Relaxed structures from a DFT study of an ordered monolayer of the sulfonic acid C8H18O3S (R-SO3H → RSO3* + H*, R = octyl, H* on a surface anion) on bare monoclinic HfO2(-111)

They can include metastable forms, forms that only their symmetry keeps from distorting, and reference structures, such as a clean host or a free molecule. Many lattices were held, and may come from another functional. Learned potentials proposed many of the starting structures, and made any amorphous part.

A slab (16 C, 36 H, 12 Hf, 30 O and 2 S atoms), relaxed in rev-vdW-DF2 with the first 12 atoms held:
96
Lattice="6.2653 3.6776 0 -5.6051 3.6776 0 0 0 42" pbc="T T F"
O -3.946 3.174 1
O 4.985 4.093 1.448
O -1.22 4.177 1.553
Hf -2.428 2.306 1.904
O 2.559 4.306 1.949
O 1.771 1.988 2.136
Hf 3.791 2.556 2.16
Hf 0.645 3.773 2.445
Hf -5.026 3.994 2.425
O 0.221 5.776 2.943
O -0.571 2.208 3.154
O -3.358 3.061 3.492
O 3.722 2.879 4.127
O 1.028 3.832 4.507
O 0.242 0.276 4.736
Hf -0.123 5.705 5.048
Hf -0.282 2.249 5.301
O -1.384 4.1 5.266
O -2.228 1.675 5.509
Hf -3.338 3.483 5.486
Hf 2.785 3.786 5.743
O 1.798 1.811 6.083
O 1.619 5.601 6.264
O 4.511 2.938 6.602
O -0.302 2.582 7.347
O -3.016 3.434 7.684
O 2.482 3.737 7.848
Hf 1.439 1.679 8.181
O -5.401 3.779 8.507
O -0.004 5.078 8.5
Hf 1.932 5.644 8.456
Hf 4.465 3.163 8.63
Hf -1.246 3.561 8.935
O -2.389 5.347 9.186
O -2.3 1.525 9.406
O 0.549 2.72 9.733
H 3.911 5.17 10.397
H 0.629 2.351 10.641
O 1.662 5.69 10.598
O 5.051 3.028 10.842
O -1.59 3.664 10.987
O 0.82 0.647 11.353
S 0.845 6.697 11.371
S -1.545 3.198 12.426
O -2.349 1.985 12.554
H -3.354 4.612 12.788
O -0.172 3.107 12.908
H -1.808 5.454 12.912
H 0.371 5.149 13.098
C 0.821 6.153 13.074
C -2.355 4.557 13.242
H 1.894 6.041 13.307
H 4.668 3.619 13.609
H -0.109 0.847 13.66
C 5.725 3.544 13.914
H 1.41 2.014 14.841
C -2.425 4.455 14.758
H 2.914 2.914 14.897
H -2.94 3.523 15.057
H -1.41 4.403 15.192
C 2.423 2 15.282
C 0.19 7.058 15.437
H -0.689 1.828 15.715
H 4.055 4.631 15.698
H -5.022 3.332 15.773
H -0.281 6.114 15.765
C -1.173 0.905 16.084
C 2.323 2.094 16.801
H 0.56 3.343 16.787
H 2.076 4.239 16.796
H 1.816 1.197 17.203
H 3.337 2.091 17.244
C 1.574 3.355 17.233
C -1.212 0.94 17.612
H -2.972 2.196 17.714
H -1.454 3.088 17.723
H -0.183 0.924 18.017
H 4.56 3.708 18.003
C -1.945 2.183 18.129
C 1.459 3.537 18.745
H -0.3 4.787 18.675
H 1.215 5.682 18.671
C 0.708 4.813 19.13
H 0.952 2.659 19.187
H 2.471 3.554 19.192
C -2.02 2.294 19.653
H -3.8 3.558 19.747
H -2.273 4.463 19.756
H -0.997 2.291 20.07
C -2.764 3.546 20.122
H 3.754 5.071 20.063
C 0.587 5.022 20.638
H 0.043 5.95 20.878
H 0.048 4.186 21.113
H 1.581 5.086 21.111
H -2.807 3.607 21.221

A slab (16 C, 36 H, 12 Hf, 30 O and 2 S atoms), relaxed in rev-vdW-DF2 with the first 12 atoms held:
96
Lattice="6.2653 3.6776 0 -5.6051 3.6776 0 0 0 42" pbc="T T F"
O -3.946 3.174 1
O 4.985 4.093 1.448
O -1.22 4.177 1.553
Hf -2.428 2.306 1.904
O 2.559 4.306 1.949
O 1.771 1.988 2.136
Hf 3.791 2.556 2.16
Hf 0.645 3.773 2.445
Hf -5.026 3.994 2.425
O 0.221 5.776 2.943
O -0.571 2.208 3.154
O -3.358 3.061 3.492
O 3.729 2.883 4.132
O 1.029 3.852 4.507
O 0.228 0.257 4.737
Hf -0.124 5.706 5.061
O -1.386 4.097 5.247
Hf -0.287 2.247 5.275
O -2.23 1.672 5.526
Hf -3.335 3.486 5.486
Hf 2.782 3.773 5.753
O 1.776 1.814 6.014
O 1.637 5.598 6.294
O 4.494 2.916 6.633
O -0.285 2.577 7.318
O -3.022 3.601 7.682
O 2.395 3.62 7.849
Hf 1.405 1.695 8.125
O -5.397 3.755 8.49
Hf 1.957 5.606 8.453
O -0.047 5.04 8.583
Hf 4.501 3.252 8.663
O -2.289 1.53 9.041
Hf -1.263 3.428 8.953
O -2.471 5.391 9.451
O 0.488 2.605 9.753
H -2.565 5.314 10.425
H 0.5 2.103 10.607
O 1.715 5.682 10.605
O 5.103 3.049 10.859
O -1.711 3.548 11.008
O 0.893 0.631 11.363
S 0.902 6.68 11.382
S -1.541 3.21 12.488
O -2.341 2.055 12.844
O -0.126 3.147 12.832
H -3.292 4.703 12.834
H -1.717 5.523 12.866
H 0.407 5.169 13.131
C 0.876 6.164 13.093
C -2.273 4.651 13.243
H 1.949 6.035 13.315
H -0.017 0.876 13.632
H 4.75 3.666 13.643
C 5.812 3.585 13.921
H 1.518 2.147 14.832
C -2.305 4.608 14.764
H 3.01 3.07 14.864
H -2.799 3.679 15.101
H -1.28 4.585 15.174
C 2.534 2.156 15.267
C 0.316 7.143 15.448
H -0.545 1.921 15.695
H 4.195 4.736 15.698
H -4.888 3.425 15.758
H -0.147 6.209 15.815
C -1.034 1.007 16.08
C 2.441 2.268 16.784
H 0.677 3.511 16.755
H 2.19 4.412 16.76
H 1.941 1.373 17.197
H 3.457 2.275 17.223
C 1.689 3.53 17.204
C -1.068 1.066 17.609
H -2.824 2.326 17.687
H -1.305 3.215 17.697
H -0.039 1.053 18.014
H 4.704 3.84 18.013
C -1.801 2.315 18.109
H -0.181 4.984 18.62
H 1.339 5.869 18.618
C 1.57 3.725 18.714
C 0.824 5.008 19.082
H 1.057 2.853 19.161
H 2.58 3.741 19.165
C -1.887 2.443 19.631
H -3.662 3.715 19.696
H -2.132 4.613 19.711
H 3.88 5.226 20.046
H -0.867 2.44 20.057
C -2.629 3.703 20.081
C 0.693 5.235 20.588
H 0.154 6.17 20.812
H 0.144 4.409 21.069
H 1.683 5.298 21.068
H -2.682 3.774 21.179

A slab (16 C, 36 H, 12 Hf, 30 O and 2 S atoms), relaxed in rev-vdW-DF2 with the first 12 atoms held:
96
Lattice="6.2653 3.6776 0 -5.6051 3.6776 0 0 0 42" pbc="T T F"
O -3.946 3.174 1
O 4.985 4.093 1.448
O -1.22 4.177 1.553
Hf -2.428 2.306 1.904
O 2.559 4.306 1.949
O 1.771 1.988 2.136
Hf 3.791 2.556 2.16
Hf 0.645 3.773 2.445
Hf -5.026 3.994 2.425
O 0.221 5.776 2.943
O -0.571 2.208 3.154
O -3.358 3.061 3.492
O 3.728 2.884 4.135
O 1.031 3.848 4.512
O 0.23 0.27 4.74
Hf -0.126 5.712 5.064
Hf -0.286 2.259 5.306
O -1.384 4.098 5.257
O -2.227 1.675 5.519
Hf -3.34 3.48 5.465
Hf 2.788 3.784 5.759
O 1.798 1.811 6.021
O 1.629 5.603 6.283
O 4.508 2.924 6.644
O -0.264 2.591 7.359
O -3.041 3.537 7.615
O 2.372 3.655 7.845
Hf 1.491 1.677 8.092
Hf 1.972 5.626 8.45
O -5.363 3.789 8.576
O 0.026 5.008 8.647
Hf 4.475 3.219 8.685
Hf -1.362 3.515 8.908
O -2.29 1.539 9.054
O -2.405 5.358 9.207
O 0.566 2.61 9.943
H 0.958 3.337 10.485
H 0.526 1.781 10.597
O 1.7 5.622 10.67
O 5.086 3.008 10.9
O -1.745 3.506 10.947
O 0.866 0.611 11.335
S 0.88 6.646 11.407
S -1.525 3.325 12.433
O -0.086 3.298 12.713
H -3.262 4.832 12.688
H -1.699 5.658 12.669
O -2.285 2.197 12.936
C -2.247 4.81 13.106
C 0.905 6.235 13.146
H 0.431 5.248 13.252
H 1.984 6.121 13.345
H 0.042 0.975 13.593
H 4.798 3.783 13.636
C 5.858 3.702 13.92
C -2.284 4.84 14.628
H 1.524 2.363 14.652
H 3.006 3.304 14.663
H -2.767 3.92 15.006
H -1.261 4.846 15.044
C 2.54 2.395 15.089
C 5.963 3.639 15.449
H -0.505 2.103 15.624
H 4.236 4.917 15.642
H -4.846 3.61 15.762
H -0.106 6.396 15.847
C -0.996 1.2 16.034
C 2.443 2.541 16.604
H 0.671 3.776 16.559
H 2.181 4.684 16.552
H 1.947 1.651 17.035
H 3.458 2.563 17.044
C 1.684 3.805 17.006
C -1.043 1.305 17.559
H -2.805 2.558 17.582
H -1.289 3.455 17.581
H -0.017 1.309 17.975
C -1.785 2.565 18.014
H 4.728 4.09 17.986
H -0.191 5.265 18.413
H 1.326 6.157 18.407
C 1.565 4.015 18.515
C 0.814 5.297 18.875
H 1.058 3.144 18.972
H 2.576 4.041 18.964
C -1.887 2.735 19.53
H -3.667 4 19.538
H -2.141 4.906 19.542
C -2.639 4.005 19.935
H -2.386 1.85 19.965
H -0.871 2.749 19.966
C 0.681 5.532 20.379
H 0.139 6.468 20.595
H 0.133 4.709 20.864
H 1.669 5.601 20.859
H -2.705 4.11 21.03

A slab (8 C, 18 H, 12 Hf, 27 O and 1 S atoms), relaxed in rev-vdW-DF2 with the first 12 atoms held:
66
Lattice="6.2653 3.6776 0 -5.6051 3.6776 0 0 0 42" pbc="T T F"
O -3.946 3.174 1
O 4.985 4.093 1.448
O -1.22 4.177 1.553
Hf -2.428 2.306 1.904
O 2.559 4.306 1.949
O 1.771 1.988 2.136
Hf 3.791 2.556 2.16
Hf 0.645 3.773 2.445
Hf -5.026 3.994 2.425
O 0.221 5.776 2.943
O -0.571 2.208 3.154
O -3.358 3.061 3.492
O 3.733 2.909 4.134
O 1.037 3.85 4.504
O 0.233 0.27 4.738
Hf -0.127 5.708 5.065
O -1.395 4.104 5.203
Hf -0.277 2.256 5.267
Hf -3.344 3.502 5.48
O -2.214 1.681 5.568
Hf 2.787 3.779 5.773
O 1.781 1.83 6.054
O 1.629 5.595 6.29
O 4.483 2.88 6.653
O -0.219 2.741 7.283
O -3.028 3.573 7.608
O 2.426 3.684 7.898
Hf 1.488 1.726 8.192
O 0.205 0.157 8.431
Hf 1.985 5.687 8.453
Hf 4.471 3.238 8.698
O 0.052 5.096 8.709
Hf -1.262 3.494 8.793
O -2.278 1.628 9.122
O -2.378 5.294 9.311
O 0.375 2.595 9.835
H 0.389 2.015 10.635
O 1.828 6.062 10.622
O 5.114 3.25 10.827
S 0.841 6.799 11.478
H -0.139 4.108 11.663
O 0.71 0.724 11.935
H -1.429 5.047 12.446
C -0.425 4.614 12.601
H -1.559 2.072 12.676
C 0.572 5.737 12.885
H 1.572 5.354 13.141
C -1.587 2.588 13.654
H 0.521 3.048 13.749
H -2.554 3.127 13.695
C -0.44 3.595 13.743
H 0.229 6.401 13.694
H 3.582 3.719 13.753
H -0.533 1.041 14.721
H -0.505 4.125 14.714
C -1.514 1.553 14.779
H 2.615 1.589 14.771
C 3.631 4.191 14.756
H 2.658 4.699 14.901
H -0.84 6.293 15.712
H -1.523 2.073 15.757
C 2.672 2.055 15.77
C 3.78 3.106 15.825
H 1.688 2.505 15.977
H -2.771 4.93 16.507
H 3.797 3.581 16.823

A slab (8 C, 18 H, 12 Hf, 27 O and 1 S atoms), relaxed in rev-vdW-DF2 with the first 12 atoms held:
66
Lattice="6.2653 3.6776 0 -5.6051 3.6776 0 0 0 42" pbc="T T F"
O -3.946 3.174 1
O 4.985 4.093 1.448
O -1.22 4.177 1.553
Hf -2.428 2.306 1.904
O 2.559 4.306 1.949
O 1.771 1.988 2.136
Hf 3.791 2.556 2.16
Hf 0.645 3.773 2.445
Hf -5.026 3.994 2.425
O 0.221 5.776 2.943
O -0.571 2.208 3.154
O -3.358 3.061 3.492
O 3.73 2.902 4.136
O 1.035 3.847 4.505
O 0.234 0.27 4.737
Hf -0.127 5.709 5.065
O -1.392 4.104 5.217
Hf -0.278 2.253 5.272
Hf -3.343 3.501 5.478
O -2.218 1.68 5.557
Hf 2.787 3.777 5.771
O 1.78 1.828 6.061
O 1.63 5.594 6.284
O 4.49 2.894 6.653
O -0.241 2.698 7.299
O -3.028 3.569 7.607
O 2.421 3.679 7.898
Hf 1.481 1.717 8.201
Hf 1.992 5.68 8.438
O 0.216 0.144 8.462
Hf 4.475 3.243 8.701
O 0.04 5.091 8.672
Hf -1.267 3.501 8.804
O -2.274 1.625 9.121
O -2.385 5.3 9.316
O 0.367 2.579 9.845
H 0.724 3.13 10.573
O 1.794 5.826 10.62
O 5.149 3.185 10.827
S 0.545 5.956 11.454
H 1.055 1.14 11.67
O 0.01 4.654 11.834
H -3.217 3.913 12.408
C -4.229 4.313 12.597
H 2.44 3.215 12.671
C 1.083 6.834 12.907
H 5.751 3.506 13.368
H 3.492 2.171 13.633
C 2.512 2.685 13.64
H 1.537 6.078 13.564
C 1.397 1.645 13.748
H 0.42 2.162 13.785
H 3.646 5.193 13.756
H 1.502 1.111 14.713
H -1.669 3.66 14.751
C 2.455 3.699 14.785
H 1.474 4.213 14.754
C 3.579 4.735 14.763
H 4.547 4.224 14.927
H -3.825 2.646 15.688
C -2.842 2.156 15.817
C -1.731 3.205 15.755
H 2.478 3.161 15.753
H -0.749 2.755 15.972
H -1.896 4.016 16.483
H 3.398 5.373 16.821

A slab (8 C, 18 H, 12 Hf, 27 O and 1 S atoms), relaxed in rev-vdW-DF2 with the first 12 atoms held:
66
Lattice="6.2653 3.6776 0 -5.6051 3.6776 0 0 0 42" pbc="T T F"
O -3.946 3.174 1
O 4.985 4.093 1.448
O -1.22 4.177 1.553
Hf -2.428 2.306 1.904
O 2.559 4.306 1.949
O 1.771 1.988 2.136
Hf 3.791 2.556 2.16
Hf 0.645 3.773 2.445
Hf -5.026 3.994 2.425
O 0.221 5.776 2.943
O -0.571 2.208 3.154
O -3.358 3.061 3.492
O 3.73 2.903 4.136
O 1.035 3.847 4.505
O 0.233 0.268 4.738
Hf -0.128 5.707 5.066
O -1.395 4.104 5.213
Hf -0.279 2.253 5.267
Hf -3.345 3.499 5.481
O -2.217 1.679 5.561
Hf 2.785 3.778 5.774
O 1.78 1.826 6.06
O 1.627 5.593 6.29
O 4.488 2.892 6.652
O -0.228 2.717 7.284
O -3.04 3.563 7.611
O 2.423 3.678 7.898
Hf 1.478 1.723 8.199
O 0.206 0.152 8.482
Hf 1.986 5.678 8.457
Hf 4.467 3.226 8.699
O 0.048 5.088 8.672
Hf -1.263 3.492 8.792
O -2.274 1.616 9.128
O -2.384 5.287 9.309
O 0.368 2.626 9.842
H 0.355 2.016 10.623
O 1.833 6.017 10.636
O 5.085 3.11 10.844
S 0.831 6.765 11.462
O 0.646 0.737 11.835
H 0.4 4.778 12.626
H 3.475 2.461 12.722
C 0.67 5.797 12.951
H 1.692 5.773 13.361
C 3.822 2.253 13.749
H 1.044 2.495 13.693
H 5.312 3.832 13.846
H -1.819 4.831 13.872
C -0.34 6.411 13.927
H -1.295 2.579 14.636
H 2.865 4.003 14.586
C 1.454 2.363 14.711
C 2.88 2.909 14.761
H 1.481 1.267 14.874
H -0.005 6.172 14.953
H 0.503 4.101 15.586
C -0.915 2.468 15.671
C 0.518 3.004 15.736
H 3.287 2.778 15.784
H -0.902 1.382 15.875
H -1.92 4.241 16.455
H -2.89 2.753 16.57
C -1.867 3.157 16.647
H 0.92 2.846 16.756
H -1.533 3.021 17.689
